Relaxed surfaces of Y2N (R-3m)

Miller indices refer to the conventional cell with roughly a = 3.5 Å, c = 17.7 Å. A slab's termination, or an adsorbate's site, needn't be the most stable one. Unless it was free, the lattice is the bulk crystal's, which may come from another functional.

A (0001) slab (3 N and 6 Y atoms), relaxed in r2SCAN+rVV10:
9
Lattice="3.4995 0 0 -1.7497 3.0306 0 0 0 29.7197" pbc="T T F"
Y 0 0 7.613
N 0 2.02 9.025
Y 1.75 1.01 10.289
Y 0 2.02 13.524
N 1.75 1.01 14.86
Y 0 0 16.195
Y 1.75 1.01 19.431
N 0 0 20.695
Y 0 2.02 22.107

A (1 0 -1 10) slab (10 N and 20 Y atoms), relaxed in r2SCAN+rVV10:
30
Lattice="3.4995 0 0 0 11.6877 0 0 0 30.3038" pbc="T T F"
Y 0 6.535 7.774
N 1.75 4.962 8.502
Y 0 3.513 8.967
Y 1.75 9.184 9.107
N 0 7.64 9.839
Y 1.75 6.128 10.554
Y 0 0.174 10.685
N 1.75 10.302 11.313
Y 0 8.783 11.949
Y 1.75 2.749 12.212
N 0 1.199 12.869
Y 1.75 11.355 13.49
Y 0 5.373 13.762
N 1.75 3.816 14.397
Y 0 2.278 15.041
Y 1.75 8 15.263
N 0 6.462 15.907
Y 1.75 4.905 16.541
Y 0 10.61 16.813
N 1.75 9.079 17.435
Y 0 7.529 18.092
Y 1.75 1.495 18.355
N 0 11.664 18.991
Y 1.75 10.104 19.619
Y 0 4.15 19.749
N 1.75 2.638 20.465
Y 0 1.094 21.196
Y 1.75 6.765 21.337
N 0 5.316 21.801
Y 1.75 3.743 22.53

A (10-14) slab (6 N and 12 Y atoms), relaxed in r2SCAN+rVV10:
18
Lattice="3.4995 0 0 0 7.1329 0 0 0 27.9429" pbc="T T F"
Y 0 3.807 7.667
N 1.75 5.333 7.842
Y 0 7.057 7.881
Y 1.75 5.443 10.204
N 0 7.128 10.222
Y 1.75 1.662 10.263
Y 0 0.059 12.651
N 1.75 1.716 12.713
Y 0 3.383 12.816
Y 1.75 1.768 15.126
N 0 3.434 15.23
Y 1.75 5.091 15.292
Y 0 3.489 17.68
N 1.75 5.156 17.721
Y 0 6.84 17.738
Y 1.75 5.226 20.062
N 0 6.95 20.101
Y 1.75 1.344 20.276

A (10-17) slab (8 N and 16 Y atoms), relaxed in r2SCAN+rVV10:
24
Lattice="3.4995 0 0 -1.7497 9.1954 0 0 0 29.6178" pbc="T T F"
Y 0 8.315 7.741
N 1.75 6.643 8.182
Y 0 5.134 8.422
Y 0 1.501 9.548
N 0 9.073 9.957
Y 1.75 7.433 10.412
Y 1.75 3.831 11.502
N 0 2.196 11.891
Y 1.75 0.592 12.277
Y 0 6.166 13.472
N 1.75 4.531 13.833
Y 0 2.904 14.206
Y 1.75 8.495 15.412
N 0 6.868 15.785
Y 1.75 5.233 16.146
Y 1.75 1.611 17.341
N 0 0.008 17.727
Y 0 7.568 18.116
Y 0 3.966 19.206
N 1.75 2.326 19.661
Y 0 0.703 20.069
Y 1.75 6.265 21.196
N 0 4.756 21.435
Y 1.75 3.084 21.877
